Relaxed point defects in Cd4TeS7 (R3)

Each is one defect in a periodic cell, named by the atoms that it adds and removes. Nearby atoms may have rearranged, and its site needn't be the most stable one. Unless it was free, the lattice is the bulk crystal's, which may come from another functional.

S in place of one Cd atom (Cd15S29Te4, charge -4), loosely relaxed in r2SCAN+rVV10:
48
Lattice="0 0 -11.0679 0 -10.548 -3.6893 -9.1348 5.274 -3.6893" pbc="T T T"
S -4.784 -7.711 -15.507
Cd -7.026 1.058 -14.947
Cd -0.04 -10.517 -14.227
S -8.21 2.833 -13.461
S -3.711 -4.822 -13.387
S -6.508 -2.413 -13.074
S -2.413 -8.222 -12.733
S -6.868 -0.423 -12.657
S -5.41 -5.732 -12.602
S -1.423 -1.77 -12.303
S -0.071 -5.617 -11.737
Te -0.001 -10.259 -11.295
Cd -4.746 0.266 -11.285
Cd -2.149 -4.07 -11.248
Cd -4.45 -7.864 -11.143
Cd -8.987 0.083 -11.077
Cd -6.991 3.937 -10.947
Cd -7.141 -4.212 -10.767
Te -4.782 -2.635 -10.56
S -2.64 0.442 -9.862
S -3.358 -5.8 -9.681
S -8.403 -2.135 -9.639
S -1.025 -8.134 -9.454
S -7.734 1.775 -9.513
S -0.788 -3.28 -8.979
S -5.967 0.889 -8.893
S -6.915 -5.72 -8.598
S -1.849 -6.573 -8.49
S -4.259 -2.556 -8.147
S -8.888 4.903 -8.056
Cd -6.493 -1.319 -7.586
Cd -4.587 -5.137 -7.365
Cd -2.098 -1.4 -7.328
Cd -9.08 2.704 -7.016
Te -9.094 -0.071 -6.733
S -7.391 -3.297 -6.248
S -2.257 -4.861 -5.917
S -3.709 0.607 -5.808
S -6.675 2.979 -5.833
S -5.876 -4.323 -5.287
S -5.389 -0.517 -5.255
S -0.877 -8.457 -5.145
S -2.225 -2.942 -5.122
Cd -2.447 -6.678 -3.82
Cd -4.526 -2.604 -3.782
Cd -1.819 0.913 -3.721
Te -4.47 2.474 -3.134
S -3.036 -0.896 -2.208

S in place of one Cd atom (Cd15S29Te4, charge +1, atomic moments summing to 0.7 μB), loosely relaxed in r2SCAN+rVV10:
48
Lattice="0 0 -11.0679 0 -10.548 -3.6893 -9.1348 5.274 -3.6893" pbc="T T T"
S -7.719 -3.53 -16.836
S -9.07 0.16 -15.52
Cd -6.681 -6.667 -14.777
Cd -2.364 -6.76 -14.622
Te -9.092 -5.22 -14.21
S -3.745 -4.781 -13.315
S -3.213 -0.974 -13.273
S -8.318 3.174 -13.273
S -7.27 -2.125 -13.183
S -6.992 -0.18 -12.589
S -2.259 -8.325 -12.494
S -5.412 -5.763 -12.549
S -4.539 2.616 -11.784
Cd -2.102 -3.968 -11.15
Cd -4.586 0.154 -11.004
Cd -6.973 -4.122 -10.929
Cd -9.078 0.162 -10.916
Te -4.587 -2.661 -10.516
S -0.023 -7.54 -10.289
S -2.994 -6.171 -9.687
S -8.345 -2.186 -9.618
S -2.316 0.326 -9.647
S -7.623 1.883 -9.545
S -0.84 -3.146 -8.881
S -1.422 -7.122 -8.758
S -6.836 -5.629 -8.807
S -6.002 0.793 -8.841
S -4.62 -2.659 -8.105
S -9.129 5.265 -8.108
Cd -2.412 -1.367 -7.514
Cd -4.524 2.585 -7.495
Cd -9.107 2.782 -7.376
Cd -4.543 -5.121 -7.35
Cd -6.835 -1.552 -7.319
Te -4.491 -7.923 -6.809
S -6.785 3.032 -5.984
S -2.248 -4.927 -5.93
S -3.756 0.39 -5.925
S -2.193 -2.947 -5.307
S -0.896 -8.452 -5.215
S -5.959 -4.459 -5.174
S -5.432 -0.581 -5.151
Cd -4.4 -2.721 -3.92
Cd -6.976 1.426 -3.822
Cd 0.001 -10.485 -3.671
Cd -2.262 0.941 -3.688
Te 0.001 -5.264 -3.13
S -1.417 -1.773 -1.523

S in place of one Cd atom (Cd15S29Te4, charge -3, atomic moments summing to 0.6 μB), loosely relaxed in r2SCAN+rVV10:
48
Lattice="0 0 -11.0679 0 -10.548 -3.6893 -9.1348 5.274 -3.6893" pbc="T T T"
Cd -9.132 -5.228 -18.345
S -4.654 -7.856 -15.505
Cd -7.04 1.151 -14.883
Cd -2.422 -6.67 -14.834
Te -9.041 -5.042 -14.53
S -3.712 -4.819 -13.356
S -8.263 3.047 -13.438
S -6.663 -2.355 -13.208
S -2.288 -8.26 -12.667
S -5.379 -5.786 -12.579
S -6.811 -0.376 -12.604
S -1.427 -1.798 -12.443
S -0.035 -5.532 -11.688
Cd -4.422 -7.917 -11.158
Cd -2.119 -4.035 -11.212
Cd -4.61 0.153 -11.159
Cd -7.093 -4.084 -11.067
Cd -8.965 0.17 -11.087
Cd -6.84 3.894 -11.07
Te -4.674 -2.636 -10.515
S -2.389 0.372 -9.764
S -3.363 -5.809 -9.67
S -8.351 -2.123 -9.663
S -7.643 1.786 -9.532
S -0.997 -8.052 -9.34
S -0.81 -3.139 -8.952
S -5.951 0.791 -8.854
S -6.881 -5.657 -8.798
S -1.855 -6.479 -8.417
S -4.378 -2.585 -8.104
S -8.965 4.952 -8.061
Cd -6.669 -1.485 -7.514
Cd -4.637 -5.162 -7.368
Cd -2.19 -1.308 -7.338
Cd -9.089 2.64 -7.205
Te -9.103 -0.104 -6.695
S -7.59 -3.461 -6.018
S -2.28 -4.861 -5.892
S -3.764 0.497 -5.886
S -6.7 2.973 -5.887
S -0.871 -8.407 -5.221
S -5.925 -4.423 -5.244
S -5.451 -0.547 -5.25
S -2.29 -2.938 -5.107
Cd -1.958 0.964 -3.785
Cd -4.575 -2.622 -3.729
Te -4.516 2.483 -3.155
S -3.075 -0.871 -2.223

S in place of one Te atom (Cd16S29Te3, charge -4), loosely relaxed in r2SCAN+rVV10:
48
Lattice="0 0 -11.0679 0 -10.548 -3.6893 -9.1348 5.274 -3.6893" pbc="T T T"
Cd -9.024 -5.312 -17.83
S -9.032 -0.158 -15.437
S -4.722 -7.778 -15.283
S -8.97 -5.364 -14.952
Cd -9.102 -2.851 -14.669
Cd -2.555 -6.731 -14.609
S -8.166 2.839 -13.373
S -3.832 -4.78 -13.233
S -6.822 -2.343 -13.243
S -3.2 -0.906 -13.176
S -6.869 -0.36 -12.621
S -2.35 -8.272 -12.388
S -5.456 -5.755 -12.367
S -1.441 -1.73 -12.437
Cd -2.079 -3.943 -11.236
Cd -7.15 -4.106 -10.955
Cd -4.717 0.334 -11.045
Cd -6.823 3.928 -10.872
Cd -4.533 -7.909 -10.572
Te -4.659 -2.584 -10.451
S -2.904 -5.902 -9.773
S -2.414 0.433 -9.669
S -8.379 -2.136 -9.537
S -7.764 1.757 -9.509
S -1.333 -6.995 -8.973
S -0.792 -3.235 -8.928
S -7.018 -5.589 -8.724
S -6.025 0.939 -8.714
S -0.168 -10.361 -8.094
S -4.432 -2.682 -8.059
Te -4.458 -7.955 -7.489
Cd -6.696 -1.329 -7.54
Cd -2.051 -1.337 -7.468
Cd 0.001 -5.301 -7.407
Cd -4.531 -5.203 -7.37
Cd -2.119 -9.32 -7.018
S -3.601 0.212 -6.069
S -7.506 -3.287 -5.98
S -7.103 3.11 -5.984
S -2.255 -4.945 -5.869
S -2.271 -2.96 -5.251
S -5.317 -0.662 -5.309
S -5.91 -4.383 -5.224
S -0.825 -8.389 -4.914
Cd -6.839 1.16 -3.849
Cd -4.544 -2.658 -3.714
Cd -0.156 -2.234 -3.737
Te -0.089 -5.198 -3.069

Te in place of one Cd atom (Cd35S63Te10, charge +2), relaxed in r2SCAN+rVV10:
108
Lattice="4.5674 7.911 11.0679 4.5674 -7.911 11.0679 9.1348 0 -11.0679" pbc="T T T"
Te 9.135 -0.001 -6.768
S 9.134 0 -4.372
Cd 9.173 -2.501 -3.701
Cd 6.949 1.218 -3.702
Cd 11.282 1.281 -3.7
S 11.438 -2.272 -2.217
S 6.019 -0.859 -2.221
S 9.95 3.13 -2.22
S 12.87 -5.782 -1.5
S 7.719 -1.808 -1.484
S 2.264 -0.341 -1.507
S 11.412 -0.325 -1.481
S 8.279 2.132 -1.48
S 12.276 6.128 -1.497
Cd 11.225 -3.907 0.026
Cd 9.135 0 -0.036
Cd 4.705 0.142 0.016
Cd 11.472 3.761 0.024
Te 13.702 -2.671 0.621
Te 4.54 -2.621 0.621
Te 9.166 5.292 0.62
S 9.926 -2.121 1.508
S 6.899 0.374 1.508
S 10.576 1.748 1.51
S 11.423 -5.576 2.206
S 8.264 -3.153 2.218
S 3.163 0.804 2.198
S 12.301 0.823 2.214
S 6.84 2.328 2.215
S 12.82 4.764 2.204
S 13.699 -2.65 3.025
S 4.558 -2.627 3.024
S 9.147 5.279 3.024
Cd 9.124 -5.26 3.695
Cd 6.74 -1.382 3.691
Cd 11.533 -1.385 3.69
Cd 4.581 2.636 3.692
Cd 13.691 2.623 3.696
Cd 9.134 2.769 3.692
Cd 13.679 -5.124 3.767
Cd 2.423 -1.376 3.764
Cd 11.3 6.497 3.767
Te 9.138 -0.001 4.324
S 6.838 -4.884 5.135
S 14.51 0.456 5.135
S 6.051 4.428 5.136
S 9.947 -7.43 5.155
S 10.587 -3.489 5.157
S 5.386 0.486 5.155
S 2.292 3.009 5.162
S 11.428 3.002 5.161
S 15.16 4.421 5.161
S 3.159 -4.437 5.901
S 12.263 -4.447 5.931
S 6.827 -2.957 5.915
S 15.966 -2.956 5.903
S 3.719 -0.489 5.932
S 12.85 -0.522 5.918
S 7.727 3.476 5.916
S 11.423 4.933 5.932
S 8.281 7.391 5.902
S 9.134 0 6.723
Cd 6.739 -6.598 7.246
Cd 16.048 1.219 7.247
Cd 4.622 5.377 7.248
Cd 9.164 -2.513 7.345
Cd 6.942 1.229 7.344
Cd 11.299 1.279 7.349
Cd 4.57 -2.624 7.359
Cd 13.691 -2.642 7.361
Cd 9.146 5.265 7.359
Te 9.135 -5.286 8.009
Te 4.558 2.643 8.01
Te 13.713 2.642 8.013
S 5.409 -4.824 8.845
S 9.953 3.119 8.849
S 6.82 5.639 8.847
S 11.429 -2.27 8.853
S 6.019 -0.85 8.853
S 15.175 -0.812 8.853
S 7.737 -1.78 9.568
S 11.377 -0.319 9.572
S 8.29 2.097 9.569
S 9.127 -5.287 10.413
S 13.717 2.637 10.417
S 4.56 2.652 10.414
Cd 11.312 -4.001 11.05
Cd 7.01 -3.935 11.019
Cd 4.581 0.118 11.049
Cd 13.606 0.13 11.03
Cd 6.791 3.803 11.026
Cd 11.512 3.883 11.049
Cd 9.134 0 11.09
S 6.07 -6.12 12.544
S 9.959 -2.164 12.542
S 6.846 0.366 12.545
S 15.968 0.406 12.548
S 10.59 1.796 12.547
S 5.366 5.708 12.544
S 8.29 -3.163 13.288
S 12.29 0.852 13.29
S 6.815 2.309 13.29
Cd 6.742 -1.389 14.725
Cd 11.531 -1.383 14.722
Cd 9.127 2.769 14.722
Te 9.135 0 15.385
S 9.135 0 17.796
Te 9.137 -0.001 22.122
